Relaxed structures: phosphorene on ZrSSe

In the stack, the two sheets are strained by up to about 3% to share a cell.

The stack (P48S15Se15Zr15), relaxed in r2SCAN+rVV10:
93
Lattice="9.8626 0 0 -3.4054 18.3359 0 0 0 22.4964" pbc="T T F"
S 4.232 0.812 6.998
S 0.719 2.033 6.998
S 7.066 3.257 7
S 3.551 4.479 6.996
S 0.036 5.702 6.999
S 6.385 6.922 6.999
S 2.871 8.146 7
S -0.643 9.371 6.997
S 5.704 10.591 6.999
S 2.188 11.814 6.998
S -1.324 13.035 6.998
S 5.023 14.26 6.998
S 1.508 15.481 6.999
S -2.006 16.704 6.998
S 4.342 17.925 6.997
Zr 0.001 0 8.383
Zr 6.347 1.224 8.386
Zr 2.835 2.447 8.387
Zr -0.678 3.67 8.386
Zr 5.666 4.889 8.385
Zr 2.151 6.112 8.386
Zr -1.361 7.338 8.387
Zr 4.988 8.558 8.385
Zr 1.47 9.78 8.385
Zr 7.818 11.003 8.387
Zr 4.306 12.227 8.387
Zr 0.792 13.446 8.384
Zr -2.725 14.669 8.386
Zr 3.623 15.893 8.388
Zr 0.111 17.115 8.387
Se 2.115 0.407 10.01
Se 8.462 1.63 10.003
Se 4.948 2.857 10.007
Se 1.435 4.076 10.012
Se 7.785 5.298 10.006
Se 4.265 6.522 10.006
Se 0.752 7.744 10.012
Se 7.102 8.963 10.006
Se 3.586 10.19 10.004
Se 0.073 11.412 10.01
Se 6.421 12.632 10.012
Se 2.903 13.854 10.006
Se -0.609 15.077 10.005
Se 5.742 16.301 10.005
Se 2.223 17.524 10.013
P 0.302 0.581 13.409
P 3.594 0.582 13.41
P 6.88 0.583 13.41
P 1.945 2.05 13.408
P 5.235 2.047 13.421
P 8.521 2.056 13.42
P 0.272 5.168 13.409
P 3.562 5.165 13.407
P 6.846 5.164 13.416
P 1.918 6.632 13.41
P 5.207 6.636 13.414
P 8.49 6.636 13.409
P 3.531 9.745 13.42
P 0.243 9.751 13.407
P 6.818 9.752 13.422
P -1.404 11.219 13.411
P 1.888 11.219 13.406
P 5.173 11.218 13.41
P 0.216 14.33 13.412
P 3.506 14.334 13.421
P 6.789 14.337 13.41
P -1.431 15.806 13.411
P 1.857 15.798 13.409
P 5.142 15.802 13.421
P 1.933 2.878 15.495
P 5.221 2.878 15.502
P 8.508 2.878 15.503
P 0.287 4.34 15.497
P 3.575 4.341 15.496
P 6.862 4.341 15.502
P -1.385 7.459 15.497
P 1.904 7.459 15.497
P 5.19 7.459 15.501
P 0.257 8.922 15.495
P 3.545 8.923 15.504
P 6.831 8.921 15.503
P -1.414 12.045 15.497
P 1.874 12.045 15.495
P 5.161 12.046 15.496
P 0.228 13.509 15.499
P 3.515 13.508 15.503
P 6.803 13.508 15.496
P -1.443 16.627 15.498
P 1.845 16.628 15.495
P 5.132 16.628 15.503
P -3.09 18.091 15.496
P 0.198 18.09 15.497
P 3.487 18.091 15.496
